Relaxed structures from a DFT study of the reaction Al(CH3)3(g) + H* → Al(CH3)2* + CH4(g) (exchange with a surface group; the two bonds swap partners) at a surface Si atom at a step's edge on H-covered 4H-SiC(000-1) with bilayer steps

They can include metastable forms and reference structures, such as a clean host or a free molecule. Learned potentials proposed many of the starting structures, and made any amorphous part.

A slab (AlC83H81Si80), relaxed in r2SCAN+rVV10 with the first 96 atoms held:
245
Lattice="12.2996 0 0 0 21.3035 0 0 0 22.5" pbc="T T F"
H 0 0 6
H 3.075 0 6
H 6.15 0 6
H 9.225 0 6
H 1.537 2.663 6
H 4.612 2.663 6
H 7.687 2.663 6
H 10.762 2.663 6
H 0 5.326 6
H 3.075 5.326 6
H 6.15 5.326 6
H 9.225 5.326 6
H 1.537 7.989 6
H 4.612 7.989 6
H 7.687 7.989 6
H 10.762 7.989 6
H 0 10.652 6
H 3.075 10.652 6
H 6.15 10.652 6
H 9.225 10.652 6
H 1.537 13.315 6
H 4.612 13.315 6
H 7.687 13.315 6
H 10.762 13.315 6
H 0 15.978 6
H 3.075 15.978 6
H 6.15 15.978 6
H 9.225 15.978 6
H 1.537 18.641 6
H 4.612 18.641 6
H 7.687 18.641 6
H 10.762 18.641 6
Si 0 0 7.49
Si 3.075 0 7.49
Si 6.15 0 7.49
Si 9.225 0 7.49
Si 1.537 2.663 7.49
Si 4.612 2.663 7.49
Si 7.687 2.663 7.49
Si 10.762 2.663 7.49
Si 0 5.326 7.49
Si 3.075 5.326 7.49
Si 6.15 5.326 7.49
Si 9.225 5.326 7.49
Si 1.537 7.989 7.49
Si 4.612 7.989 7.49
Si 7.687 7.989 7.49
Si 10.762 7.989 7.49
Si 0 10.652 7.49
Si 3.075 10.652 7.49
Si 6.15 10.652 7.49
Si 9.225 10.652 7.49
Si 1.537 13.315 7.49
Si 4.612 13.315 7.49
Si 7.687 13.315 7.49
Si 10.762 13.315 7.49
Si 0 15.978 7.49
Si 3.075 15.978 7.49
Si 6.15 15.978 7.49
Si 9.225 15.978 7.49
Si 1.537 18.641 7.49
Si 4.612 18.641 7.49
Si 7.687 18.641 7.49
Si 10.762 18.641 7.49
C 0 1.775 8.117
C 3.075 1.775 8.117
C 6.15 1.775 8.117
C 9.225 1.775 8.117
C 1.537 4.438 8.117
C 4.612 4.438 8.117
C 7.687 4.438 8.117
C 10.762 4.438 8.117
C 0 7.101 8.117
C 3.075 7.101 8.117
C 6.15 7.101 8.117
C 9.225 7.101 8.117
C 1.537 9.764 8.117
C 4.612 9.764 8.117
C 7.687 9.764 8.117
C 10.762 9.764 8.117
C 0 12.427 8.117
C 3.075 12.427 8.117
C 6.15 12.427 8.117
C 9.225 12.427 8.117
C 1.537 15.09 8.117
C 4.612 15.09 8.117
C 7.687 15.09 8.117
C 10.762 15.09 8.117
C 0 17.753 8.117
C 3.075 17.753 8.117
C 6.15 17.753 8.117
C 9.225 17.753 8.117
C 1.537 20.416 8.117
C 4.612 20.416 8.117
C 7.687 20.416 8.117
C 10.762 20.416 8.117
Si 0 1.779 10.003
Si 3.075 1.78 10.003
Si 6.15 1.779 10.002
Si 9.225 1.779 10.003
Si 1.538 4.44 9.999
Si 4.612 4.44 10.001
Si 7.688 4.44 9.999
Si 10.763 4.44 9.999
Si 0 7.102 10.001
Si 3.074 7.102 9.999
Si 6.149 7.097 9.998
Si 9.226 7.103 9.999
Si 1.535 9.762 9.999
Si 4.607 9.762 9.998
Si 7.692 9.761 9.997
Si 10.764 9.762 9.998
Si 0 12.423 9.999
Si 3.073 12.423 9.998
Si 6.15 12.423 9.998
Si 9.226 12.422 9.999
Si 1.537 15.089 10.008
Si 4.612 15.089 10.008
Si 7.687 15.089 10.008
Si 10.762 15.089 10.008
Si 0 17.747 10.014
Si 3.075 17.747 10.014
Si 6.15 17.747 10.014
Si 9.225 17.747 10.014
Si 1.537 20.423 9.986
Si 4.612 20.423 9.986
Si 7.687 20.423 9.986
Si 10.762 20.423 9.986
C 1.537 0.889 10.59
C 4.613 0.89 10.59
C 7.687 0.889 10.59
C 10.762 0.889 10.59
C 0 3.555 10.591
C 3.075 3.555 10.592
C 6.152 3.555 10.59
C 9.225 3.555 10.592
C 1.538 6.216 10.583
C 4.611 6.218 10.581
C 7.687 6.218 10.582
C 10.762 6.216 10.583
C 0 8.874 10.632
C 3.073 8.875 10.629
C 6.149 8.872 10.634
C 9.226 8.876 10.627
C 1.537 11.533 10.63
C 4.612 11.533 10.629
C 7.687 11.532 10.631
C 10.762 11.533 10.63
C 0 14.194 10.629
C 3.074 14.194 10.629
C 6.149 14.193 10.629
C 9.224 14.193 10.629
C 0 19.536 10.567
C 3.075 19.537 10.567
C 6.15 19.537 10.567
C 9.225 19.536 10.567
C 1.537 16.866 10.664
C 4.612 16.865 10.664
C 7.687 16.865 10.664
C 10.762 16.865 10.664
H 1.538 0.885 11.692
H 4.612 0.887 11.692
H 7.687 0.885 11.692
H 10.762 0.884 11.692
H 0 3.559 11.693
H 3.075 3.562 11.693
H 6.161 3.555 11.69
H 9.225 3.559 11.694
H 1.54 6.197 11.683
H 4.602 6.192 11.68
H 7.695 6.197 11.682
H 10.76 6.198 11.683
H 0 19.584 11.661
H 3.075 19.584 11.661
H 6.15 19.584 11.661
H 9.225 19.584 11.661
Si 0 8.867 12.513
Si 3.067 8.869 12.508
Si 6.146 8.906 12.5
Si 9.233 8.862 12.505
Si 1.535 11.517 12.521
Si 4.611 11.518 12.517
Si 7.687 11.514 12.52
Si 10.763 11.515 12.521
Si 0 14.173 12.517
Si 3.075 14.172 12.517
Si 6.15 14.171 12.517
Si 9.224 14.171 12.517
Si 1.538 16.842 12.565
Si 4.612 16.841 12.565
Si 7.687 16.841 12.565
Si 10.762 16.841 12.565
H 6.137 7.446 13.014
H 0.002 7.466 13.038
H 3.065 7.472 13.028
H 9.241 7.461 13.01
C 1.536 9.738 13.121
C 4.609 9.732 13.122
C 7.689 9.722 13.125
C 10.762 9.736 13.12
C -0.001 12.398 13.118
C 3.075 12.395 13.117
C 6.15 12.393 13.117
C 9.224 12.392 13.118
C 1.538 15.048 13.115
C 4.613 15.047 13.115
C 7.687 15.047 13.115
C 10.761 15.047 13.115
H 4.841 4.353 13.31
C 0 17.597 13.314
C 3.075 17.598 13.314
C 6.15 17.597 13.314
C 9.224 17.598 13.314
H -0.001 18.688 13.303
H 3.076 18.689 13.303
H 6.15 18.688 13.302
H 9.224 18.688 13.302
H 8.089 5.045 13.623
H 3.619 5.51 13.848
C 4.571 5.045 14.112
H 1.538 9.737 14.22
H 4.616 9.74 14.219
H 7.688 9.731 14.223
H 10.759 9.734 14.219
H -0.001 12.405 14.218
H 3.076 12.402 14.218
H 6.148 12.4 14.217
H 9.224 12.401 14.218
H 1.538 15.037 14.216
H 4.612 15.036 14.216
H 7.686 15.036 14.216
H 10.762 15.036 14.216
H 0 17.297 14.37
H 3.075 17.297 14.371
H 6.15 17.297 14.37
H 9.224 17.297 14.37
C 7.817 5.497 14.582
Al 6.017 6.291 14.599
H 8.625 6.175 14.863
H 4.381 4.425 14.999
H 7.816 4.679 15.314
C 5.611 7.683 15.932
H 4.582 8.047 15.873
H 6.275 8.553 15.895
H 5.732 7.253 16.933

A slab (AlC83H81Si80), relaxed in r2SCAN+rVV10 with the first 96 atoms held:
245
Lattice="12.2996 0 0 0 21.3035 0 0 0 22.5" pbc="T T F"
H 0 0 6
H 3.075 0 6
H 6.15 0 6
H 9.225 0 6
H 1.537 2.663 6
H 4.612 2.663 6
H 7.687 2.663 6
H 10.762 2.663 6
H 0 5.326 6
H 3.075 5.326 6
H 6.15 5.326 6
H 9.225 5.326 6
H 1.537 7.989 6
H 4.612 7.989 6
H 7.687 7.989 6
H 10.762 7.989 6
H 0 10.652 6
H 3.075 10.652 6
H 6.15 10.652 6
H 9.225 10.652 6
H 1.537 13.315 6
H 4.612 13.315 6
H 7.687 13.315 6
H 10.762 13.315 6
H 0 15.978 6
H 3.075 15.978 6
H 6.15 15.978 6
H 9.225 15.978 6
H 1.537 18.641 6
H 4.612 18.641 6
H 7.687 18.641 6
H 10.762 18.641 6
Si 0 0 7.49
Si 3.075 0 7.49
Si 6.15 0 7.49
Si 9.225 0 7.49
Si 1.537 2.663 7.49
Si 4.612 2.663 7.49
Si 7.687 2.663 7.49
Si 10.762 2.663 7.49
Si 0 5.326 7.49
Si 3.075 5.326 7.49
Si 6.15 5.326 7.49
Si 9.225 5.326 7.49
Si 1.537 7.989 7.49
Si 4.612 7.989 7.49
Si 7.687 7.989 7.49
Si 10.762 7.989 7.49
Si 0 10.652 7.49
Si 3.075 10.652 7.49
Si 6.15 10.652 7.49
Si 9.225 10.652 7.49
Si 1.537 13.315 7.49
Si 4.612 13.315 7.49
Si 7.687 13.315 7.49
Si 10.762 13.315 7.49
Si 0 15.978 7.49
Si 3.075 15.978 7.49
Si 6.15 15.978 7.49
Si 9.225 15.978 7.49
Si 1.537 18.641 7.49
Si 4.612 18.641 7.49
Si 7.687 18.641 7.49
Si 10.762 18.641 7.49
C 0 1.775 8.117
C 3.075 1.775 8.117
C 6.15 1.775 8.117
C 9.225 1.775 8.117
C 1.537 4.438 8.117
C 4.612 4.438 8.117
C 7.687 4.438 8.117
C 10.762 4.438 8.117
C 0 7.101 8.117
C 3.075 7.101 8.117
C 6.15 7.101 8.117
C 9.225 7.101 8.117
C 1.537 9.764 8.117
C 4.612 9.764 8.117
C 7.687 9.764 8.117
C 10.762 9.764 8.117
C 0 12.427 8.117
C 3.075 12.427 8.117
C 6.15 12.427 8.117
C 9.225 12.427 8.117
C 1.537 15.09 8.117
C 4.612 15.09 8.117
C 7.687 15.09 8.117
C 10.762 15.09 8.117
C 0 17.753 8.117
C 3.075 17.753 8.117
C 6.15 17.753 8.117
C 9.225 17.753 8.117
C 1.537 20.416 8.117
C 4.612 20.416 8.117
C 7.687 20.416 8.117
C 10.762 20.416 8.117
Si 0 1.779 10.003
Si 3.075 1.78 10.003
Si 6.15 1.779 10.002
Si 9.225 1.779 10.003
Si 1.538 4.44 9.999
Si 4.612 4.44 10.001
Si 7.688 4.44 9.999
Si 10.762 4.441 9.999
Si 0 7.102 10.001
Si 3.074 7.102 9.999
Si 6.149 7.097 9.998
Si 9.226 7.103 9.999
Si 1.535 9.761 9.999
Si 4.607 9.762 9.998
Si 7.692 9.762 9.997
Si 10.764 9.762 9.998
Si 0 12.423 9.999
Si 3.073 12.423 9.998
Si 6.15 12.423 9.998
Si 9.226 12.422 9.999
Si 1.537 15.089 10.008
Si 4.612 15.089 10.008
Si 7.687 15.089 10.008
Si 10.762 15.089 10.008
Si 0 17.747 10.014
Si 3.075 17.747 10.014
Si 6.15 17.747 10.014
Si 9.225 17.747 10.014
Si 1.538 20.423 9.986
Si 4.612 20.423 9.987
Si 7.687 20.423 9.986
Si 10.762 20.423 9.986
C 1.538 0.889 10.591
C 4.613 0.889 10.591
C 7.687 0.889 10.591
C 10.762 0.889 10.591
C 0 3.555 10.591
C 3.075 3.555 10.592
C 6.152 3.554 10.589
C 9.225 3.555 10.592
C 1.538 6.216 10.583
C 4.611 6.218 10.581
C 7.687 6.217 10.583
C 10.762 6.216 10.583
C 0 8.874 10.632
C 3.073 8.875 10.629
C 6.149 8.872 10.635
C 9.226 8.876 10.627
C 1.537 11.533 10.63
C 4.612 11.533 10.629
C 7.687 11.531 10.631
C 10.762 11.533 10.63
C 0 14.194 10.629
C 3.075 14.194 10.629
C 6.15 14.193 10.629
C 9.224 14.193 10.629
C 0 19.536 10.567
C 3.075 19.537 10.567
C 6.15 19.536 10.567
C 9.225 19.536 10.567
C 1.537 16.866 10.664
C 4.612 16.865 10.664
C 7.687 16.865 10.664
C 10.762 16.865 10.664
H 1.538 0.885 11.692
H 4.613 0.887 11.692
H 7.686 0.885 11.692
H 10.762 0.884 11.692
H 0.001 3.559 11.693
H 3.076 3.561 11.693
H 6.161 3.555 11.69
H 9.225 3.559 11.694
H 1.54 6.197 11.683
H 4.602 6.192 11.68
H 7.694 6.197 11.682
H 10.76 6.198 11.683
H 0 19.584 11.661
H 3.075 19.584 11.661
H 6.15 19.584 11.661
H 9.225 19.584 11.661
Si 0 8.867 12.513
Si 3.068 8.87 12.508
Si 6.145 8.907 12.501
Si 9.233 8.863 12.505
Si 1.535 11.517 12.521
Si 4.611 11.519 12.517
Si 7.687 11.514 12.52
Si 10.763 11.515 12.521
Si -0.001 14.173 12.517
Si 3.075 14.173 12.517
Si 6.15 14.172 12.517
Si 9.224 14.171 12.517
Si 1.537 16.842 12.565
Si 4.612 16.841 12.565
Si 7.687 16.841 12.565
Si 10.761 16.841 12.565
H 6.136 7.448 13.016
H 0.001 7.466 13.037
H 3.068 7.472 13.03
H 9.242 7.461 13.01
C 1.536 9.738 13.121
C 4.609 9.733 13.121
C 7.688 9.722 13.126
C 10.762 9.736 13.12
C -0.001 12.398 13.118
C 3.074 12.395 13.117
C 6.15 12.393 13.117
C 9.224 12.392 13.119
C 1.537 15.048 13.115
C 4.613 15.047 13.115
C 7.687 15.047 13.116
C 10.761 15.047 13.116
H 4.881 4.359 13.293
C -0.001 17.597 13.314
C 3.075 17.598 13.314
C 6.15 17.597 13.314
C 9.224 17.598 13.314
H 3.076 18.688 13.303
H 6.15 18.688 13.302
H 9.224 18.688 13.302
H 12.298 18.688 13.303
H 8.155 5.167 13.676
H 3.632 5.481 13.842
C 4.594 5.034 14.103
H 1.539 9.737 14.22
H 4.615 9.741 14.219
H 7.688 9.73 14.224
H 10.759 9.734 14.22
H 0 12.405 14.218
H 3.076 12.402 14.218
H 6.147 12.4 14.218
H 9.224 12.401 14.219
H 1.537 15.037 14.216
H 4.612 15.036 14.216
H 7.687 15.036 14.216
H 10.762 15.036 14.216
H 0 17.296 14.37
H 3.075 17.297 14.37
H 6.15 17.297 14.37
H 9.224 17.297 14.37
C 7.826 5.572 14.638
Al 6.004 6.313 14.612
H 4.416 4.4 14.982
H 8.596 6.268 14.977
H 7.826 4.727 15.339
H 4.493 8.028 15.849
C 5.534 7.702 15.927
H 6.166 8.594 15.892
H 5.655 7.285 16.935

A slab (AlC82H77Si80), relaxed in r2SCAN+rVV10 with the first 96 atoms held:
240
Lattice="12.2996 0 0 0 21.3035 0 0 0 22.5" pbc="T T F"
H 0 0 6
H 3.075 0 6
H 6.15 0 6
H 9.225 0 6
H 1.537 2.663 6
H 4.612 2.663 6
H 7.687 2.663 6
H 10.762 2.663 6
H 0 5.326 6
H 3.075 5.326 6
H 6.15 5.326 6
H 9.225 5.326 6
H 1.537 7.989 6
H 4.612 7.989 6
H 7.687 7.989 6
H 10.762 7.989 6
H 0 10.652 6
H 3.075 10.652 6
H 6.15 10.652 6
H 9.225 10.652 6
H 1.537 13.315 6
H 4.612 13.315 6
H 7.687 13.315 6
H 10.762 13.315 6
H 0 15.978 6
H 3.075 15.978 6
H 6.15 15.978 6
H 9.225 15.978 6
H 1.537 18.641 6
H 4.612 18.641 6
H 7.687 18.641 6
H 10.762 18.641 6
Si 0 0 7.49
Si 3.075 0 7.49
Si 6.15 0 7.49
Si 9.225 0 7.49
Si 1.537 2.663 7.49
Si 4.612 2.663 7.49
Si 7.687 2.663 7.49
Si 10.762 2.663 7.49
Si 0 5.326 7.49
Si 3.075 5.326 7.49
Si 6.15 5.326 7.49
Si 9.225 5.326 7.49
Si 1.537 7.989 7.49
Si 4.612 7.989 7.49
Si 7.687 7.989 7.49
Si 10.762 7.989 7.49
Si 0 10.652 7.49
Si 3.075 10.652 7.49
Si 6.15 10.652 7.49
Si 9.225 10.652 7.49
Si 1.537 13.315 7.49
Si 4.612 13.315 7.49
Si 7.687 13.315 7.49
Si 10.762 13.315 7.49
Si 0 15.978 7.49
Si 3.075 15.978 7.49
Si 6.15 15.978 7.49
Si 9.225 15.978 7.49
Si 1.537 18.641 7.49
Si 4.612 18.641 7.49
Si 7.687 18.641 7.49
Si 10.762 18.641 7.49
C 0 1.775 8.117
C 3.075 1.775 8.117
C 6.15 1.775 8.117
C 9.225 1.775 8.117
C 1.537 4.438 8.117
C 4.612 4.438 8.117
C 7.687 4.438 8.117
C 10.762 4.438 8.117
C 0 7.101 8.117
C 3.075 7.101 8.117
C 6.15 7.101 8.117
C 9.225 7.101 8.117
C 1.537 9.764 8.117
C 4.612 9.764 8.117
C 7.687 9.764 8.117
C 10.762 9.764 8.117
C 0 12.427 8.117
C 3.075 12.427 8.117
C 6.15 12.427 8.117
C 9.225 12.427 8.117
C 1.537 15.09 8.117
C 4.612 15.09 8.117
C 7.687 15.09 8.117
C 10.762 15.09 8.117
C 0 17.753 8.117
C 3.075 17.753 8.117
C 6.15 17.753 8.117
C 9.225 17.753 8.117
C 1.537 20.416 8.117
C 4.612 20.416 8.117
C 7.687 20.416 8.117
C 10.762 20.416 8.117
Si 0 1.779 10.002
Si 3.075 1.778 10.002
Si 6.15 1.777 9.998
Si 9.224 1.778 10.002
Si 1.538 4.441 9.999
Si 4.613 4.437 9.996
Si 7.686 4.438 9.997
Si 10.762 4.441 9.999
Si 0 7.104 10
Si 3.074 7.104 9.999
Si 6.15 7.104 10
Si 9.225 7.104 9.999
Si 1.538 9.761 10.001
Si 4.617 9.76 10.006
Si 7.683 9.759 10.006
Si 10.762 9.761 10.001
Si 0 12.423 9.999
Si 3.076 12.423 9.998
Si 6.15 12.424 9.998
Si 9.224 12.423 9.999
Si 1.537 15.09 10.008
Si 4.612 15.09 10.008
Si 7.688 15.09 10.008
Si 10.762 15.089 10.008
Si 0 17.747 10.013
Si 3.075 17.747 10.013
Si 6.15 17.747 10.014
Si 9.225 17.747 10.014
Si 1.537 20.422 9.986
Si 4.612 20.422 9.986
Si 7.687 20.422 9.986
Si 10.762 20.422 9.986
C 1.537 0.889 10.59
C 4.613 0.888 10.59
C 7.687 0.889 10.59
C 10.762 0.889 10.591
C 6.15 3.549 10.582
C 0 3.555 10.591
C 3.075 3.554 10.592
C 9.225 3.554 10.592
C 1.538 6.216 10.584
C 4.611 6.213 10.576
C 7.688 6.214 10.578
C 10.762 6.216 10.584
C 0 8.874 10.633
C 3.076 8.872 10.636
C 6.15 8.866 10.644
C 9.224 8.873 10.636
C 1.538 11.533 10.631
C 4.613 11.536 10.627
C 7.686 11.535 10.629
C 10.762 11.533 10.631
C 0 14.195 10.629
C 3.075 14.196 10.628
C 6.15 14.197 10.628
C 9.225 14.196 10.628
C 0 19.537 10.567
C 3.075 19.537 10.567
C 6.15 19.537 10.567
C 9.225 19.537 10.567
C 1.537 16.868 10.663
C 4.612 16.868 10.663
C 7.687 16.868 10.663
C 10.762 16.867 10.663
H 1.537 0.883 11.692
H 4.615 0.884 11.691
H 7.685 0.885 11.691
H 10.762 0.883 11.692
H 6.151 3.54 11.68
H 0 3.558 11.693
H 3.075 3.556 11.693
H 9.225 3.556 11.693
H 1.537 6.201 11.683
H 4.604 6.195 11.676
H 7.693 6.2 11.677
H 10.762 6.201 11.683
H 0 19.584 11.661
H 3.075 19.584 11.661
H 6.15 19.584 11.661
H 9.225 19.584 11.661
Si 6.148 8.835 12.547
Si 0.001 8.869 12.514
Si 3.085 8.888 12.516
Si 9.219 8.883 12.516
Si 1.539 11.52 12.521
Si 4.614 11.533 12.516
Si 7.685 11.528 12.518
Si 10.761 11.52 12.521
Si 0 14.177 12.517
Si 3.074 14.181 12.516
Si 6.15 14.183 12.516
Si 9.226 14.18 12.516
Si 1.537 16.848 12.564
Si 4.612 16.849 12.564
Si 7.688 16.849 12.564
Si 10.763 16.847 12.564
H 0 7.467 13.04
H 3.132 7.482 13.064
H 9.187 7.479 13.059
C 1.538 9.735 13.124
C 10.763 9.736 13.123
C 4.607 9.769 13.121
C 7.692 9.76 13.123
C 0.001 12.399 13.117
C 3.073 12.408 13.115
C 6.151 12.411 13.115
C 9.226 12.406 13.116
C 1.536 15.056 13.114
C 4.612 15.057 13.114
C 7.689 15.057 13.114
C 10.764 15.055 13.114
C 0 17.607 13.312
C 3.074 17.606 13.313
C 6.15 17.606 13.313
C 9.226 17.606 13.313
H 0 18.697 13.302
H 3.073 18.697 13.303
H 6.15 18.697 13.304
H 9.227 18.697 13.302
H 7.069 4.629 13.43
H 5.319 4.522 13.482
C 6.186 4.964 13.983
Al 6.046 6.917 14.09
H 1.538 9.741 14.223
H 10.764 9.742 14.222
H 4.593 9.778 14.22
H 7.709 9.771 14.222
H 0.001 12.408 14.218
H 3.078 12.414 14.216
H 6.149 12.415 14.216
H 9.223 12.413 14.216
H 1.537 15.043 14.215
H 4.612 15.044 14.215
H 7.688 15.044 14.215
H 10.763 15.043 14.215
H 0 17.305 14.369
H 3.075 17.304 14.368
H 6.15 17.303 14.368
H 9.225 17.304 14.369
H 6.237 4.532 14.987
C 5.753 7.655 15.892
H 6.156 8.663 16.026
H 4.674 7.729 16.078
H 6.164 7.019 16.68
